Relaxed structures from a DFT study of Be on Ta's site in TaN (P-6m2)

They can include metastable forms and reference structures, such as a clean host or a free molecule. Learned potentials proposed many of the starting structures, and made any amorphous part.

A periodic cell (BeN48Ta47), relaxed in PBEsol:
96
Lattice="0 -10.1294 0 -8.7723 5.0647 0 0 0 -11.4834" pbc="T T T"
Be -7.31 2.529 -10.916
N 0 -8.447 -10.06
N -4.399 -5.916 -10.06
N -1.457 -5.906 -10.06
N -5.848 -3.382 -10.06
N -2.919 -3.374 -10.06
N -1.449 -0.852 -10.06
N -7.31 -0.83 -10.06
N -4.391 -0.841 -10.06
N -2.929 1.691 -10.06
N -8.727 1.714 -10.029
N -5.892 1.713 -10.028
N -7.31 4.169 -10.028
Ta -1.462 -7.597 -8.624
Ta -5.855 -5.069 -8.623
Ta -2.926 -5.066 -8.622
Ta 0 -5.057 -8.623
Ta -7.31 -2.531 -8.622
Ta -4.386 -2.533 -8.624
Ta -1.455 -2.537 -8.623
Ta -5.848 0.008 -8.623
Ta -2.922 -0.001 -8.622
Ta -7.31 2.532 -8.567
Ta -4.393 2.528 -8.623
Ta -8.765 5.061 -8.623
N 0 -8.442 -7.186
N -7.31 -5.906 -7.166
N -4.388 -5.91 -7.183
N -1.461 -5.909 -7.186
N -5.848 -3.377 -7.186
N -2.923 -3.376 -7.186
N -0.002 -3.378 -7.166
N -7.31 -0.842 -7.183
N -4.387 -0.844 -7.186
N -1.46 -0.845 -7.183
N -5.846 1.687 -7.166
N -2.924 1.689 -7.186
Ta -1.462 -7.597 -5.751
Ta -2.925 -5.065 -5.75
Ta -7.31 -2.531 -5.75
Ta -4.386 -2.533 -5.751
Ta -2.923 -0.001 -5.75
Ta -5.848 -5.065 -5.744
Ta 0.001 -5.065 -5.744
Ta -1.462 -2.532 -5.744
Ta -5.848 0 -5.744
Ta 0 -0.001 -5.744
Ta -7.31 2.532 -5.714
Ta -4.386 2.533 -5.744
N 0.001 -8.437 -4.318
N -4.387 -5.91 -4.319
N -1.465 -5.91 -4.318
N -5.849 -3.373 -4.318
N -2.927 -3.379 -4.318
N -7.31 -0.843 -4.319
N -4.382 -0.846 -4.318
N -1.461 -0.845 -4.319
N -8.77 1.689 -4.3
N -5.85 1.689 -4.3
N -2.921 1.686 -4.318
N -7.31 4.218 -4.3
Ta -1.462 -7.597 -2.878
Ta -8.763 -5.057 -2.875
Ta -5.857 -5.057 -2.875
Ta -2.931 -5.069 -2.878
Ta -0.011 -5.06 -2.875
Ta -7.31 -2.524 -2.878
Ta -4.386 -2.533 -2.878
Ta -1.464 -2.544 -2.875
Ta -5.837 0.004 -2.875
Ta -2.917 -0.004 -2.878
Ta -4.384 2.52 -2.875
Ta -7.31 2.532 -2.796
N -7.31 -5.848 -1.508
N -0.052 -3.407 -1.508
N -5.796 1.658 -1.508
N -2.917 -8.441 -1.44
N -0.003 -8.435 -1.44
N -4.397 -5.915 -1.438
N -1.465 -5.915 -1.44
N -5.845 -3.37 -1.44
N -2.931 -3.377 -1.44
N -4.382 -0.851 -1.44
N -1.451 -0.851 -1.438
N -7.31 -0.832 -1.438
Ta -1.462 -7.597 -0.008
Ta -5.878 -5.095 -0.015
Ta -2.926 -5.066 -0.009
Ta -7.31 -2.53 -0.009
Ta -4.386 -2.533 -0.008
Ta -1.421 -2.544 -0.015
Ta -8.762 0.041 -0.015
Ta -5.858 0.041 -0.015
Ta -2.922 -0.001 -0.009
Ta -4.427 2.521 -0.015
Ta -8.742 5.035 -0.015

A periodic cell (BeN48Ta47, net moment 2.3 μB), relaxed in r2SCAN:
96
Lattice="0 -10.1722 0 -8.8094 5.0861 0 0 0 -11.5388" pbc="T T T"
Be -7.341 2.543 -10.921
N -4.415 -5.94 -10.107
N -1.463 -5.929 -10.105
N -8.808 -3.398 -10.105
N -5.875 -3.398 -10.105
N -2.929 -3.389 -10.105
N -1.458 -0.854 -10.107
N -7.341 -0.836 -10.107
N -4.41 -0.843 -10.105
N -8.76 1.724 -10.089
N -5.922 1.724 -10.089
N -2.944 1.698 -10.105
N -7.341 4.181 -10.089
Ta -1.468 -7.629 -8.659
Ta -5.878 -5.09 -8.659
Ta -2.937 -5.086 -8.658
Ta -7.341 -2.543 -8.658
Ta -4.405 -2.543 -8.659
Ta -1.462 -2.545 -8.659
Ta -8.808 0.007 -8.659
Ta -5.874 0.007 -8.659
Ta -2.936 0 -8.658
Ta -4.411 2.541 -8.659
Ta -8.804 5.082 -8.659
Ta -7.341 2.543 -8.596
N 0 -8.478 -7.217
N -7.341 -5.931 -7.196
N -4.406 -5.935 -7.215
N -1.467 -5.933 -7.217
N -5.873 -3.392 -7.217
N -2.935 -3.39 -7.217
N -0.002 -3.392 -7.196
N -7.341 -0.846 -7.215
N -4.406 -0.847 -7.217
N -1.467 -0.849 -7.215
N -5.871 1.694 -7.196
N -2.938 1.696 -7.217
Ta -1.468 -7.629 -5.773
Ta -5.873 -5.086 -5.765
Ta -2.938 -5.087 -5.772
Ta 0 -5.086 -5.765
Ta -7.341 -2.542 -5.772
Ta -4.405 -2.543 -5.773
Ta -1.468 -2.543 -5.765
Ta -5.873 0 -5.765
Ta -2.935 -0.001 -5.772
Ta 0 0 -5.765
Ta -4.405 2.543 -5.765
Ta -7.341 2.543 -5.73
N 0.001 -8.474 -4.332
N -4.406 -5.934 -4.332
N -1.471 -5.935 -4.332
N -5.874 -3.387 -4.332
N -2.939 -3.393 -4.332
N -7.341 -0.846 -4.332
N -4.401 -0.849 -4.332
N -1.467 -0.848 -4.332
N -8.806 1.697 -4.31
N -5.876 1.697 -4.31
N -2.934 1.693 -4.332
N -7.341 4.235 -4.31
Ta -1.468 -7.629 -2.886
Ta -8.8 -5.078 -2.883
Ta -5.882 -5.078 -2.883
Ta -2.944 -5.09 -2.887
Ta -0.012 -5.082 -2.883
Ta -1.471 -2.555 -2.883
Ta -7.341 -2.535 -2.887
Ta -4.405 -2.543 -2.886
Ta -5.861 0.004 -2.883
Ta -2.929 -0.004 -2.887
Ta -4.402 2.531 -2.883
Ta -7.341 2.543 -2.782
N -7.341 -5.856 -1.497
N -0.067 -3.43 -1.497
N -5.806 1.656 -1.497
N -2.93 -8.478 -1.438
N -0.003 -8.471 -1.438
N -4.414 -5.939 -1.436
N -1.472 -5.939 -1.438
N -5.87 -3.384 -1.438
N -2.943 -3.391 -1.438
N -4.401 -0.853 -1.438
N -1.459 -0.853 -1.436
N -7.341 -0.837 -1.436
Ta -1.468 -7.629 -0.003
Ta -5.897 -5.103 -0.012
Ta -2.94 -5.088 -0.003
Ta -1.441 -2.555 -0.012
Ta -7.341 -2.539 -0.003
Ta -4.405 -2.543 -0.003
Ta -8.806 0.029 -0.012
Ta -5.876 0.029 -0.012
Ta -2.933 -0.002 -0.003
Ta -4.432 2.531 -0.012
Ta -8.786 5.069 -0.012
